Relaxed structures: Ca2AsH

In Ca2AsH, one As atom in 8 was replaced by P, S or Ge. All runs used one cell of 32 atoms, in which the atoms and the lattice relaxed.

P substituting for As in Ca2AsH (P4/mmm), 1 in 8, relaxed in PBEsol:
{"group": "I4/mmm", "cell": {"a": 9.387, "c": 15.313}, "sites": [["As", "2b", 0, 0, 0.5], ["As", "4c", 0, 0.5, 0], ["As", "4d", 0, 0.5, 0.25], ["As", "4e", 0, 0, 0.2493], ["Ca", "16n", 0, 0.2482, 0.1233], ["Ca", "16n", 0, 0.2505, 0.3745], ["H", "16m", 0.2496, 0.2496, 0.1241], ["P", "2a", 0, 0, 0]]}

S substituting for As in Ca2AsH (P4/mmm), 1 in 8, relaxed in PBEsol:
{"group": "I4/mmm", "cell": {"a": 9.365, "c": 15.257}, "sites": [["As", "2a", 0, 0, 0], ["As", "4c", 0, 0.5, 0], ["As", "4d", 0, 0.5, 0.25], ["As", "4e", 0, 0, 0.2524], ["Ca", "16n", 0, 0.2498, 0.1245], ["Ca", "16n", 0, 0.2516, 0.3739], ["H", "16m", 0.2481, 0.2481, 0.3779], ["S", "2b", 0, 0, 0.5]]}

Ge substituting for As in Ca2AsH (P4/mmm), 1 in 8, spin-polarized, relaxed in PBEsol:
{"group": "I4/mmm", "cell": {"a": 9.48, "c": 15.164}, "sites": [["As", "2a", 0, 0, 0], ["As", "4c", 0, 0.5, 0], ["As", "4d", 0, 0.5, 0.25], ["As", "4e", 0, 0, 0.2531], ["Ca", "16n", 0, 0.2508, 0.1259], ["Ca", "16n", 0, 0.2522, 0.3765], ["Ge", "2b", 0, 0, 0.5], ["H", "16m", 0.248, 0.248, 0.1272]]}
